Relaxed surfaces of Sc11Nb3O24 (P1)

Miller indices refer to the conventional cell with roughly a = 7.9 Å, b = 7.9 Å, c = 7.9 Å, alpha = 71.5°, beta = 72.1°, gamma = 72.3°. A slab's termination, or an adsorbate's site, needn't be the most stable one. Unless it was free, the lattice is the bulk crystal's, which may come from another functional.

A (12-1) slab with H added as an adsorbate (1 H, 9 Nb, 72 O and 33 Sc atoms, net moment 1 μB), relaxed in RPBE with the first 66 atoms held:
115
Lattice="12.5093 0 0 3.2904 12.5259 0 0 0 22.6794" pbc="T T F"
O 3.948 3.161 6.04
O 1.36 4.926 6.15
O 7.463 5.089 6.237
O 1.226 1.717 6.295
O 10.769 3.539 6.357
O 7.163 1.491 6.468
O 13.8 12.123 6.533
O 4.333 6.712 6.643
O 10.285 11.074 6.603
O 4.063 11.357 6.621
O 10.602 6.622 6.695
O 7.712 12.339 6.73
Nb 2.253 3.276 6.824
Sc 8.159 3.283 7.006
O 2.802 8.87 7.014
Sc 8.473 0.043 7.061
Sc 2.382 0.103 7.129
Sc 11.892 5.03 7.131
Sc 5.205 1.812 7.233
Sc 2.385 6.504 7.237
Nb 14.957 10.723 7.221
Sc 11.478 1.985 7.268
Sc 5.671 5.327 7.315
Sc 8.633 6.456 7.276
O 9.149 8.717 7.325
Nb 8.61 10.589 7.291
Sc 11.388 8.321 7.427
Sc 5.218 8.451 7.38
O 6.599 10.02 7.578
O 6.685 7.09 7.812
O 12.991 7.085 7.787
O 9.385 1.754 7.962
O 12.792 10.079 8.042
O 3.098 1.893 8.109
O 6.278 3.434 8.07
O 12.743 3.399 8.161
O 2.886 4.705 8.179
O 8.956 4.679 8.329
O 8.885 10.799 9.135
O 15.264 10.829 9.099
O 5.42 12.247 9.09
O 11.571 12.153 9.099
O 5.329 1.258 9.357
O 11.607 1.258 9.361
O 5.113 8.572 9.419
O 5.099 5.561 9.468
O 11.43 5.578 9.499
O 11.385 8.598 9.488
O 8.781 6.928 9.679
O 2.558 6.966 9.717
Sc 6.591 7.119 9.946
Sc 6.246 10.43 9.869
Nb 12.426 10.403 9.893
Sc 9.552 1.275 9.979
Sc 12.94 7.104 9.962
Sc 3.324 1.258 10.124
Nb 3.266 5.127 10.14
Nb 9.646 5.138 10.088
Sc 6.145 3.141 10.19
Sc 12.436 3.107 10.225
Sc 9.412 8.911 10.181
Sc 3.262 9.004 10.177
Sc 3.637 12.377 10.267
Sc 9.819 12.411 10.267
O 10.189 3.288 10.411
O 3.979 3.288 10.46
O 1.387 4.612 10.647
O 1.399 1.64 10.784
O 7.393 8.988 10.778
O 13.637 9.054 10.816
O 7.642 1.565 10.917
O 7.524 4.777 10.911
O 13.403 11.946 11.032
O 4.582 10.624 11.072
O 10.732 10.637 11.134
O 7.459 11.884 11.08
O 6.169 6.892 11.943
O 3.519 5.502 12.028
O 9.978 5.467 11.985
O 12.815 6.791 12.074
O 3.362 8.518 12.139
O 9.666 8.375 12.198
O 6.027 3.133 12.32
O 12.31 3.144 12.341
O 3.549 1.53 12.446
O 12.465 0.1 12.491
Sc 1.464 1.619 12.814
Sc 4.072 3.613 12.778
Sc 13.412 4.824 12.816
Sc 7.495 1.865 12.927
Nb 7.118 5.163 12.897
Sc 7.436 8.42 12.861
Nb 13.7 12.173 12.916
Sc 10.45 3.741 13.03
Sc 13.85 8.553 12.96
Nb 7.558 12.148 12.965
O 9.917 1.514 13.145
Sc 11.034 6.926 13.082
Sc 10.518 10.093 13.102
Sc 4.241 10.428 13.063
Sc 4.482 7.138 13.176
O 5.987 0.466 13.291
O 8.329 10.404 13.439
O 12.034 11.576 13.484
O 2.186 3.457 13.598
O 8.309 3.713 13.556
O 14.639 10.501 13.578
O 7.989 6.595 13.746
O 11.881 8.716 13.73
O 5.535 8.885 13.663
O 5.786 11.969 13.664
O 5.442 5.169 13.83
O 11.635 5.138 13.963
O 2.465 7.212 14.231
H 2.261 7.076 15.168

A (12-1) slab with H added as an adsorbate (1 H, 9 Nb, 72 O and 33 Sc atoms, net moment 1 μB), relaxed in RPBE with the first 66 atoms held:
115
Lattice="12.5093 0 0 3.2904 12.5259 0 0 0 22.6794" pbc="T T F"
O 11.647 5.228 6.225
O 5.45 5.1 6.333
O 2.204 6.846 6.28
O 8 6.565 6.435
O 11.795 8.767 6.423
O 5.462 8.754 6.465
O 2.185 3.549 6.619
O 8.376 10.488 6.648
O 14.639 10.523 6.611
O 5.782 11.7 6.568
O 8.348 3.703 6.682
O 12.037 11.611 6.657
Sc 4.292 7.034 6.953
Sc 10.946 7.004 7.077
Sc 13.836 8.41 7.112
Sc 10.477 10.174 7.089
Sc 4.235 10.295 7.101
O 9.856 1.487 7.247
Sc 10.476 3.811 7.187
Sc 13.533 5.132 7.179
Sc 4.119 3.624 7.331
Nb 7.125 5.13 7.298
Sc 7.351 8.341 7.291
Nb 7.467 12.125 7.251
Nb 13.695 12.136 7.296
O 3.633 1.504 7.389
Sc 1.298 1.826 7.412
Sc 7.561 1.8 7.449
O 6.21 0.206 7.697
O 12.396 0.205 7.737
O 12.321 3.176 7.823
O 6.054 3.1 7.866
O 9.619 8.441 7.983
O 3.317 8.512 8.026
O 3.612 5.468 8.183
O 9.973 5.508 8.205
O 6.17 6.845 8.233
O 12.692 6.905 8.172
O 4.503 10.595 9.09
O 7.151 11.945 9.09
O 10.787 10.566 9.158
O 13.311 11.85 9.189
O 7.574 4.752 9.307
O 7.397 8.957 9.382
O 1.396 1.698 9.453
O 7.638 1.691 9.469
O 13.645 9.125 9.454
O 1.366 4.69 9.557
O 3.979 3.288 9.719
O 10.189 3.288 9.769
Sc 3.637 12.377 9.912
Sc 9.819 12.411 9.912
Sc 6.145 3.141 9.989
Sc 12.436 3.107 9.954
Nb 3.266 5.127 10.04
Sc 9.412 8.911 9.998
Sc 3.262 9.004 10.002
Sc 3.324 1.258 10.055
Nb 9.646 5.138 10.092
Sc 9.552 1.275 10.201
Sc 6.591 7.119 10.234
Sc 12.94 7.104 10.217
Sc 6.246 10.43 10.311
Nb 12.426 10.403 10.287
O 8.781 6.928 10.501
O 2.558 6.966 10.462
O 5.107 5.647 10.699
O 11.395 5.609 10.702
O 11.349 8.479 10.706
O 5.338 1.244 10.804
O 11.614 1.184 10.818
O 5.104 8.77 11.01
O 8.616 10.811 11.051
O 15.195 10.806 11.076
O 5.414 12.148 11.115
O 11.479 12.246 11.113
O 9.039 4.668 11.896
O 3.027 1.91 12.031
O 12.562 3.4 12.016
O 2.911 4.7 12.015
O 6.236 3.461 12.092
O 12.772 10.066 12.239
O 9.43 1.817 12.251
O 12.988 6.998 12.39
O 6.702 7.103 12.372
Sc 11.366 8.41 12.721
O 9.26 8.708 12.667
Sc 5.678 5.375 12.846
Sc 5.173 1.762 12.909
Sc 11.449 1.858 12.851
Sc 11.936 5.198 12.919
Sc 8.668 6.479 12.873
Nb 8.566 10.557 12.942
Nb 14.894 10.676 12.941
Sc 2.402 6.532 12.96
Sc 5.268 8.477 13.003
Sc 2.319 0.108 13.074
Sc 8.058 3.287 13.13
Sc 11.726 12.524 13.098
Nb 2.231 3.268 13.345
O 2.699 8.832 13.251
O 6.778 9.833 13.323
O 7.66 12.388 13.369
O 10.609 6.617 13.529
O 4.059 11.275 13.501
O 4.349 6.716 13.603
O 13.85 12.217 13.586
O 7.12 1.475 13.659
O 10.232 11.053 13.671
O 1.14 1.704 13.835
O 7.453 5.082 13.922
O 1.335 4.922 13.999
O 10.774 3.497 14.077
O 3.861 3.082 14.185
H 10.925 3.516 15.034

A (12-1) slab with H added as an adsorbate (1 H, 9 Nb, 72 O and 33 Sc atoms, net moment 1 μB), relaxed in RPBE with the first 66 atoms held:
115
Lattice="12.5093 0 0 3.2904 12.5259 0 0 0 22.6794" pbc="T T F"
O 11.647 5.228 6.225
O 5.45 5.1 6.333
O 2.204 6.846 6.28
O 8 6.565 6.435
O 11.795 8.767 6.423
O 5.462 8.754 6.465
O 2.185 3.549 6.619
O 8.376 10.488 6.648
O 14.639 10.523 6.611
O 5.782 11.7 6.568
O 8.348 3.703 6.682
O 12.037 11.611 6.657
Sc 4.292 7.034 6.953
Sc 10.946 7.004 7.077
Sc 13.836 8.41 7.112
Sc 10.477 10.174 7.089
Sc 4.235 10.295 7.101
O 9.856 1.487 7.247
Sc 10.476 3.811 7.187
Sc 13.533 5.132 7.179
Sc 4.119 3.624 7.331
Nb 7.125 5.13 7.298
Sc 7.351 8.341 7.291
Nb 7.467 12.125 7.251
Nb 13.695 12.136 7.296
O 3.633 1.504 7.389
Sc 1.298 1.826 7.412
Sc 7.561 1.8 7.449
O 6.21 0.206 7.697
O 12.396 0.205 7.737
O 12.321 3.176 7.823
O 6.054 3.1 7.866
O 9.619 8.441 7.983
O 3.317 8.512 8.026
O 3.612 5.468 8.183
O 9.973 5.508 8.205
O 6.17 6.845 8.233
O 12.692 6.905 8.172
O 4.503 10.595 9.09
O 7.151 11.945 9.09
O 10.787 10.566 9.158
O 13.311 11.85 9.189
O 7.574 4.752 9.307
O 7.397 8.957 9.382
O 1.396 1.698 9.453
O 7.638 1.691 9.469
O 13.645 9.125 9.454
O 1.366 4.69 9.557
O 3.979 3.288 9.719
O 10.189 3.288 9.769
Sc 3.637 12.377 9.912
Sc 9.819 12.411 9.912
Sc 6.145 3.141 9.989
Sc 12.436 3.107 9.954
Nb 3.266 5.127 10.04
Sc 9.412 8.911 9.998
Sc 3.262 9.004 10.002
Sc 3.324 1.258 10.055
Nb 9.646 5.138 10.092
Sc 9.552 1.275 10.201
Sc 6.591 7.119 10.234
Sc 12.94 7.104 10.217
Sc 6.246 10.43 10.311
Nb 12.426 10.403 10.287
O 8.781 6.928 10.501
O 2.558 6.966 10.462
O 5.119 5.637 10.713
O 11.382 5.584 10.714
O 11.331 8.481 10.731
O 5.341 1.232 10.808
O 11.612 1.206 10.782
O 5.101 8.742 10.995
O 8.541 10.766 11.11
O 15.179 10.813 11.078
O 5.42 12.137 11.122
O 11.421 12.193 11.133
O 8.924 4.658 11.848
O 3.046 1.884 12.038
O 12.742 3.384 12.014
O 2.903 4.701 12.003
O 6.263 3.437 12.104
O 9.392 1.745 12.219
O 12.744 10.068 12.286
O 13.017 7.005 12.39
O 6.71 7.102 12.403
Sc 11.462 8.312 12.735
Sc 5.183 1.814 12.908
Sc 11.474 1.954 12.919
Sc 5.698 5.336 12.851
Sc 8.643 6.396 12.922
O 9.398 8.917 12.923
Nb 14.903 10.689 12.943
Sc 11.867 5.025 13.043
Sc 2.381 6.487 12.959
Sc 5.147 8.416 12.986
Nb 8.412 10.541 12.988
Sc 8.536 0.044 13.065
Sc 2.319 0.148 13.079
Sc 8.159 3.263 13.181
O 2.806 8.831 13.213
Nb 2.227 3.281 13.343
O 6.695 9.855 13.273
O 10.583 6.59 13.491
O 4.044 11.317 13.504
O 7.666 12.405 13.452
O 4.345 6.663 13.601
O 13.852 12.196 13.624
O 7.154 1.469 13.712
O 10.754 3.51 13.815
O 1.189 1.715 13.891
O 1.359 4.907 14.042
O 7.473 5.055 13.961
O 10.102 11.274 14.021
O 3.915 3.123 14.125
H 9.807 12.076 14.499

A (12-1) slab with H added as an adsorbate (1 H, 9 Nb, 72 O and 33 Sc atoms, net moment 1 μB), relaxed in RPBE with the first 66 atoms held:
115
Lattice="12.5093 0 0 3.2904 12.5259 0 0 0 22.6794" pbc="T T F"
O 3.948 3.161 6.04
O 1.36 4.926 6.15
O 7.463 5.089 6.237
O 1.226 1.717 6.295
O 10.769 3.539 6.357
O 7.163 1.491 6.468
O 13.8 12.123 6.533
O 4.333 6.712 6.643
O 10.285 11.074 6.603
O 4.063 11.357 6.621
O 10.602 6.622 6.695
O 7.712 12.339 6.73
Nb 2.253 3.276 6.824
Sc 8.159 3.283 7.006
O 2.802 8.87 7.014
Sc 8.473 0.043 7.061
Sc 2.382 0.103 7.129
Sc 11.892 5.03 7.131
Sc 5.205 1.812 7.233
Sc 2.385 6.504 7.237
Nb 14.957 10.723 7.221
Sc 11.478 1.985 7.268
Sc 5.671 5.327 7.315
Sc 8.633 6.456 7.276
O 9.149 8.717 7.325
Nb 8.61 10.589 7.291
Sc 11.388 8.321 7.427
Sc 5.218 8.451 7.38
O 6.599 10.02 7.578
O 6.685 7.09 7.812
O 12.991 7.085 7.787
O 9.385 1.754 7.962
O 12.792 10.079 8.042
O 3.098 1.893 8.109
O 6.278 3.434 8.07
O 12.743 3.399 8.161
O 2.886 4.705 8.179
O 8.956 4.679 8.329
O 8.885 10.799 9.135
O 15.264 10.829 9.099
O 5.42 12.247 9.09
O 11.571 12.153 9.099
O 5.329 1.258 9.357
O 11.607 1.258 9.361
O 5.113 8.572 9.419
O 5.099 5.561 9.468
O 11.43 5.578 9.499
O 11.385 8.598 9.488
O 8.781 6.928 9.679
O 2.558 6.966 9.717
Sc 6.591 7.119 9.946
Sc 6.246 10.43 9.869
Nb 12.426 10.403 9.893
Sc 9.552 1.275 9.979
Sc 12.94 7.104 9.962
Sc 3.324 1.258 10.124
Nb 3.266 5.127 10.14
Nb 9.646 5.138 10.088
Sc 6.145 3.141 10.19
Sc 12.436 3.107 10.225
Sc 9.412 8.911 10.181
Sc 3.262 9.004 10.177
Sc 3.637 12.377 10.267
Sc 9.819 12.411 10.267
O 10.189 3.288 10.411
O 3.979 3.288 10.46
O 1.397 4.603 10.697
O 1.407 1.639 10.814
O 7.379 8.979 10.785
O 13.656 9.062 10.782
O 7.648 1.576 10.906
O 7.517 4.789 10.914
O 13.386 11.924 11.04
O 4.589 10.64 11.078
O 10.722 10.628 11.127
O 7.457 11.875 11.079
O 3.545 5.48 12.026
O 9.97 5.462 12
O 12.76 6.84 12.012
O 6.125 6.88 11.954
O 9.651 8.371 12.191
O 3.369 8.566 12.152
O 6.054 3.139 12.326
O 3.609 1.539 12.437
O 12.139 2.812 12.443
O 12.421 0.115 12.489
H 11.724 1.914 12.456
Sc 4.091 3.59 12.766
Sc 1.585 1.571 12.868
Sc 7.545 1.869 12.921
Nb 7.077 5.174 12.896
Sc 7.363 8.397 12.876
Nb 13.667 12.109 12.935
Sc 13.86 8.477 12.984
Nb 7.584 12.13 12.957
O 9.855 1.47 13.147
Sc 10.418 3.846 13.138
Sc 13.77 5.274 13.089
Sc 11.023 6.951 13.062
Sc 10.501 10.072 13.101
Sc 4.222 10.402 13.064
O 6.018 0.432 13.236
Sc 4.353 7.102 13.213
O 2.176 3.465 13.548
O 8.285 10.389 13.454
O 12.004 11.537 13.507
O 8.321 3.734 13.58
O 14.638 10.487 13.612
O 5.776 12.051 13.639
O 11.847 8.707 13.737
O 5.483 8.868 13.702
O 5.418 5.149 13.844
O 7.962 6.595 13.752
O 11.737 5.166 13.924
O 2.243 6.886 13.91

A (12-1) slab (12 Nb, 96 O and 44 Sc atoms), relaxed in r2SCAN+rVV10 with the first 68 atoms held:
152
Lattice="12.2524 0 0 3.221 12.309 0 0 0 25.36" pbc="T T F"
O 5.238 1.244 10.528
O 11.381 1.263 10.543
O 5.036 8.443 10.605
O 11.22 5.443 10.71
O 5.047 5.466 10.684
O 11.191 8.457 10.668
O 8.619 6.833 10.851
O 2.538 6.866 10.869
Nb 12.22 10.22 11.049
Sc 6.148 10.262 11.039
Sc 12.693 6.933 11.145
Sc 6.476 7.016 11.118
Sc 9.38 1.265 11.18
Sc 3.26 1.259 11.262
Sc 6.031 3.091 11.349
Nb 3.219 5.052 11.297
Nb 9.413 5.058 11.264
Sc 9.239 8.783 11.338
Sc 3.2 8.863 11.327
Sc 12.169 3.104 11.384
Sc 3.556 12.183 11.448
Sc 9.611 12.187 11.452
O 9.998 3.241 11.641
O 3.912 3.241 11.664
O 1.32 4.682 11.768
O 1.377 1.706 11.88
O 7.49 1.657 11.879
O 13.384 8.953 11.934
O 7.432 4.657 11.967
O 7.26 8.822 11.98
O 4.417 10.425 12.226
O 10.605 10.391 12.171
O 13.086 11.662 12.178
O 7.044 11.755 12.23
O 6.21 6.677 13.138
O 12.376 6.786 13.13
O 3.512 5.365 13.192
O 9.674 5.41 13.171
O 12.122 3.187 13.445
O 3.292 8.297 13.368
O 9.435 8.315 13.383
O 6.053 0.187 13.549
O 12.132 0.21 13.524
O 6.024 3.201 13.508
O 3.452 1.576 13.69
O 9.624 1.61 13.709
Nb 7.053 4.964 13.889
Sc 13.234 5.006 13.878
Sc 7.526 1.676 13.985
Sc 1.309 1.76 13.958
Sc 7.434 8.318 14.019
Sc 13.567 8.312 14.102
Nb 7.467 12.111 14.104
Nb 13.525 12.105 14.137
Sc 4.072 3.527 14.178
Sc 10.285 3.606 14.167
Sc 4.085 10.144 14.189
Sc 10.223 10.157 14.224
Sc 4.444 6.931 14.292
Sc 10.642 6.927 14.287
O 8.052 10.294 14.481
O 14.219 10.293 14.504
O 11.627 11.734 14.608
O 5.544 8.709 14.718
O 11.684 8.759 14.72
O 2.093 3.565 14.82
O 8.217 3.697 14.774
O 5.486 11.709 14.806
O 3.903 3.209 7.369
O 1.303 4.862 7.4
O 1.162 1.638 7.524
O 7.332 5.011 7.457
O 7.043 1.442 7.687
O 10.415 3.483 7.676
O 4.248 6.572 7.834
O 13.6 12.009 7.818
O 10.372 6.551 7.883
O 10.141 10.705 7.862
O 4 11.024 7.879
O 7.609 12.133 7.987
Nb 2.151 3.22 8.068
Sc 8.146 3.219 8.164
Sc 8.305 0.01 8.292
Sc 2.326 0.061 8.34
Sc 11.627 4.998 8.402
Sc 5.129 1.817 8.474
Sc 11.225 1.894 8.499
Sc 5.573 5.181 8.486
Sc 2.336 6.426 8.485
Sc 8.453 6.384 8.514
O 2.805 8.632 8.462
Nb 14.609 10.509 8.491
Sc 5.051 8.299 8.562
Sc 11.114 8.272 8.619
Nb 8.411 10.415 8.558
O 6.497 9.819 8.686
O 8.991 8.54 8.817
O 12.693 6.939 9.012
O 6.537 6.966 9.035
O 9.194 1.702 9.178
O 12.573 9.888 9.152
O 3.017 1.831 9.286
O 12.545 3.342 9.325
O 6.208 3.381 9.298
O 2.818 4.625 9.414
O 8.768 4.612 9.539
O 14.833 10.664 10.337
O 11.325 11.91 10.278
O 5.264 11.954 10.253
O 8.581 10.649 10.397
O 5.481 5.166 15.047
O 2.011 6.449 14.984
O 7.984 6.44 14.993
O 11.547 5.217 15.071
O 4.627 0.213 15.925
O 0.909 1.447 15.946
O 10.633 0.131 15.968
O 7.249 1.534 16.006
O 10.375 3.144 16.145
O 4.273 3.076 16.201
O 4.039 10.131 16.321
O 10.186 10.204 16.296
O 4.13 7.268 16.512
O 10.22 7.28 16.458
O 13.853 8.562 16.489
Sc 5.561 8.823 16.738
Sc 2.118 2.991 16.846
Nb 2.196 6.669 16.813
Nb 8.291 6.71 16.848
O 7.747 8.604 16.754
Sc 11.682 8.817 16.751
Sc 14.366 10.621 16.794
Sc 8.345 10.786 16.902
Nb 5.041 12.12 16.851
Sc 8.403 3.03 16.984
Sc 11.265 4.91 17.022
Sc 11.328 12.112 16.963
Sc 5.533 1.654 17.112
Sc 5.125 4.809 17.067
Sc 11.324 1.684 17.197
O 6.287 10.7 17.436
O 2.993 5.026 17.453
O 9.147 5.094 17.503
O 6.578 6.345 17.484
O 12.726 6.422 17.509
O 12.495 10.522 17.546
O 12.492 3.411 17.649
O 2.761 1.201 17.694
O 6.427 3.435 17.699
O 9.271 1.459 17.822
O 3.405 12.102 17.824
O 9.475 12.192 17.9

A (12-1) slab (18 Nb, 144 O and 66 Sc atoms), relaxed in r2SCAN+rVV10 with the first 76 atoms held:
228
Lattice="12.2524 0 0 3.221 12.309 0 0 0 31.0395" pbc="T T F"
O 6.21 6.677 13.138
O 12.376 6.786 13.13
O 3.512 5.365 13.192
O 9.674 5.41 13.171
O 12.122 3.187 13.445
O 3.292 8.297 13.368
O 9.435 8.315 13.383
O 6.053 0.187 13.549
O 12.132 0.21 13.524
O 6.024 3.201 13.508
O 3.452 1.576 13.69
O 9.624 1.61 13.709
Nb 7.053 4.964 13.889
Sc 13.234 5.006 13.878
Sc 7.526 1.676 13.985
Sc 1.309 1.76 13.958
Sc 7.434 8.318 14.019
Sc 13.567 8.312 14.102
Nb 7.467 12.111 14.104
Nb 13.525 12.105 14.137
Sc 4.072 3.527 14.178
Sc 10.285 3.606 14.167
Sc 4.085 10.144 14.189
Sc 10.223 10.157 14.224
Sc 4.444 6.931 14.292
Sc 10.642 6.927 14.287
O 8.052 10.294 14.481
O 14.219 10.293 14.504
O 11.627 11.734 14.608
O 5.544 8.709 14.718
O 11.684 8.759 14.72
O 2.093 3.565 14.82
O 8.217 3.697 14.774
O 5.486 11.709 14.806
O 5.438 5.135 15.011
O 7.919 6.406 15.018
O 11.503 5.169 15.066
O 1.877 6.499 15.07
O 10.597 0.109 16.031
O 4.507 0.154 16.01
O 1.043 1.421 15.978
O 7.209 1.53 15.969
O 10.377 3.04 16.208
O 4.268 3.059 16.223
O 10.176 10.239 16.285
O 4.078 10.253 16.347
O 4.107 7.24 16.389
O 10.186 7.263 16.363
O 13.758 8.629 16.53
O 7.678 8.663 16.549
Nb 5.107 12.017 16.728
Sc 11.288 12.058 16.718
Sc 5.58 8.729 16.825
Sc 11.615 8.813 16.798
Sc 2.267 3.061 16.859
Sc 8.4 3.056 16.942
Nb 2.299 6.854 16.944
Sc 11.17 4.888 17.029
Nb 8.358 6.849 16.977
Sc 14.378 10.58 17.018
Sc 8.339 10.659 17.007
Sc 5.475 1.671 17.127
Sc 11.529 1.674 17.131
Sc 5.056 4.901 17.064
O 2.885 5.037 17.321
O 9.051 5.037 17.344
O 6.459 6.478 17.447
O 6.517 3.503 17.56
O 12.629 3.453 17.558
O 12.571 6.453 17.646
O 6.271 10.75 17.614
O 12.399 10.618 17.66
O 2.752 1.15 17.857
O 8.962 1.242 17.91
O 3.492 12.188 17.851
O 9.557 12.221 17.906
O 3.944 3.193 7.337
O 1.349 4.837 7.39
O 7.372 5.011 7.431
O 1.217 1.625 7.518
O 7.089 1.473 7.684
O 10.42 3.456 7.652
O 4.264 6.571 7.825
O 13.62 12.028 7.829
O 10.382 6.504 7.877
O 10.162 10.791 7.893
O 4.024 11.029 7.882
Nb 2.203 3.203 8.047
O 7.63 12.143 7.958
Sc 8.198 3.227 8.145
Sc 2.364 0.025 8.349
Sc 8.333 0.021 8.298
Sc 11.663 4.979 8.329
O 2.751 8.647 8.265
Sc 5.159 1.802 8.448
Sc 5.608 5.192 8.418
Sc 11.241 1.86 8.475
Sc 8.468 6.391 8.509
Sc 2.364 6.453 8.494
Sc 5.062 8.328 8.525
Nb 14.63 10.499 8.481
Sc 11.126 8.232 8.61
O 8.955 8.549 8.597
Nb 8.443 10.421 8.561
O 6.477 9.892 8.745
O 12.692 6.902 8.978
O 6.548 6.969 9.008
O 12.559 9.87 9.149
O 9.229 1.722 9.194
O 3.067 1.837 9.293
O 12.56 3.325 9.298
O 6.189 3.402 9.274
O 2.855 4.591 9.428
O 8.728 4.591 9.58
O 14.869 10.628 10.324
O 11.361 11.927 10.292
O 5.279 11.989 10.276
O 8.626 10.63 10.398
O 5.295 1.232 10.532
O 11.426 1.23 10.523
O 4.97 8.455 10.503
O 11.207 5.403 10.605
O 11.12 8.387 10.627
O 5.088 5.491 10.707
O 2.571 6.906 10.705
O 8.649 6.854 10.801
Sc 6.125 10.245 10.996
Nb 12.207 10.193 11.026
Sc 12.714 6.808 11.108
Sc 6.513 6.971 11.101
Sc 9.423 1.267 11.163
Sc 3.288 1.265 11.259
Sc 6.064 3.128 11.293
Sc 12.224 3.135 11.31
Nb 3.303 5.034 11.279
Nb 9.474 5.028 11.266
Sc 3.189 8.835 11.405
Sc 9.222 8.753 11.404
Sc 3.581 12.216 11.474
Sc 9.662 12.234 11.479
O 3.95 3.249 11.688
O 10.053 3.229 11.659
O 1.321 4.778 11.756
O 1.398 1.696 11.885
O 7.52 1.68 11.875
O 13.368 8.92 11.906
O 7.422 4.688 11.985
O 7.226 8.8 11.958
O 4.416 10.397 12.221
O 10.594 10.358 12.154
O 13.099 11.63 12.155
O 7.007 11.719 12.247
O 2.592 7.267 18.83
O 11.356 8.482 18.849
O 5.271 8.617 18.819
O 8.679 7.175 18.867
O 4.987 4.986 19.116
O 8.46 10.138 19.079
O 14.59 10.173 19.087
O 11.185 1.88 19.205
O 5.023 1.952 19.185
O 11.127 5.004 19.195
O 2.483 3.432 19.359
O 8.577 3.396 19.358
Nb 12.119 6.697 19.541
Sc 6.08 6.772 19.519
Sc 12.587 10.15 19.625
Sc 12.628 3.315 19.698
Sc 6.42 3.518 19.671
Sc 6.469 10.153 19.684
Nb 9.236 1.586 19.813
Nb 3.145 1.654 19.804
Sc 3.147 5.44 19.839
Sc 9.163 5.32 19.926
Sc 9.204 12.038 19.908
Sc 3.532 8.779 20.028
Sc 15.328 12.074 19.958
Sc 9.561 8.75 20.072
O 1.277 1.293 20.281
O 7.068 12.098 20.277
O 13.148 12.075 20.316
O 7.397 1.268 20.509
O 7.175 5.382 20.521
O 13.322 5.587 20.467
O 10.747 10.528 20.47
O 4.638 10.594 20.469
O 10.562 6.943 20.743
O 4.402 7.007 20.73
O 7.116 8.303 20.671
O 13.095 8.284 20.685
O 3.526 1.986 21.626
O 9.784 2.074 21.566
O 6.041 3.242 21.656
O 12.369 3.364 21.702
O 3.217 4.946 21.803
O 9.345 4.882 21.92
O 9.178 11.994 22.025
O 15.328 12.063 22.005
O 3.105 9.107 22.13
O 9.273 9.063 22.185
Sc 10.703 10.64 22.447
Sc 4.015 0.139 22.496
Nb 7.287 8.5 22.512
Nb 13.399 8.548 22.527
O 6.791 10.384 22.465
Sc 4.561 10.656 22.464
Sc 10.24 0.291 22.583
Nb 6.909 1.663 22.641
Sc 7.218 4.843 22.569
Sc 0.955 1.661 22.745
Sc 13.501 4.891 22.666
Sc 4.102 6.727 22.689
O 12.91 10.432 22.661
Sc 10.637 3.49 22.812
Sc 10.225 6.662 22.764
Sc 4.149 3.514 22.899
O 8.19 0.254 23.114
O 11.684 8.149 23.149
O 2.137 0.088 23.235
O 2.011 6.917 23.184
O 8.106 6.852 23.17
O 5.562 8.176 23.152
O 5.324 5.217 23.337
O 11.533 5.264 23.377
O 7.859 3.048 23.458
O 2.12 3.309 23.531
O 5.274 1.633 23.584
O 11.345 1.726 23.614

A (111) slab (6 Nb, 48 O and 22 Sc atoms), relaxed in r2SCAN+rVV10 with the first 32 atoms held:
76
Lattice="9.195 0 0 4.5874 8.053 0 0 0 25.6886" pbc="T T F"
O 8.618 1.82 10.858
O 6.034 3.764 10.868
O 8.985 5.072 10.907
Sc 6.54 1.802 11.208
Sc 10.029 3.266 11.196
Sc 7.06 5.586 11.174
Nb 3.25 0.862 11.43
Sc 4.597 7.999 11.547
Sc 4.09 4.109 11.603
Sc 10.365 6.465 11.676
O 11.723 7.979 11.939
O 11.391 4.672 11.995
O 5.102 6.018 11.979
O 4.327 2.182 12.447
O 8.567 7.378 12.426
O 1.614 1.073 12.455
O 9.49 3.34 13.234
O 6.858 2.205 13.266
O 7.081 5.145 13.319
O 4.121 4.524 13.841
O 10.657 6.426 13.807
O 4.435 7.645 13.782
Nb 5.415 5.95 14.031
Sc 7.051 0.186 14.094
Sc 11.067 4.461 14.126
Nb 7.889 3.452 14.347
Sc 1.186 1.13 14.539
Sc 4.656 2.555 14.541
Sc 8.752 6.873 14.511
O 5.173 0.625 14.825
O 2.552 2.583 14.802
O 6.752 7.313 14.782
O 4.88 6.064 7.407
O 11.259 4.892 7.533
O 11.583 7.912 7.535
O 1.452 1.152 7.931
O 4.453 2.155 7.89
O 8.631 7.331 7.953
Nb 12.426 6.172 8.293
Nb 5.378 0.525 8.383
Sc 2.441 2.894 8.362
Sc 6.329 7.254 8.394
Sc 8.753 1.5 8.814
Sc 5.716 3.844 8.827
Sc 9.275 5.347 8.829
O 7.125 5.283 8.916
O 6.793 2.071 8.956
O 9.694 3.366 9.002
O 3.888 4.627 9.455
O 4.367 7.581 9.456
O 10.77 6.551 9.56
O 4.949 0.732 10.264
O 2.646 2.43 10.35
O 6.871 7.551 10.361
O 8.897 4.875 15.25
O 8.574 1.931 15.296
O 6.255 3.643 15.39
O 4.928 5.957 15.903
O 11.391 4.877 16.126
O 11.905 7.774 16.115
O 1.525 1.014 16.638
O 4.397 2.248 16.707
O 8.609 7.154 16.653
Sc 5.561 0.459 16.931
Sc 2.466 2.966 16.912
Sc 6.466 7.022 16.913
Sc 8.753 1.423 17.35
Sc 9.205 5.2 17.309
Sc 5.81 3.664 17.431
Nb 12.444 6.173 17.358
O 9.718 3.238 17.703
O 7.157 5.195 17.692
O 6.815 1.933 17.806
O 4.544 7.438 18.046
O 3.919 4.516 18.05
O 10.771 6.518 18.153
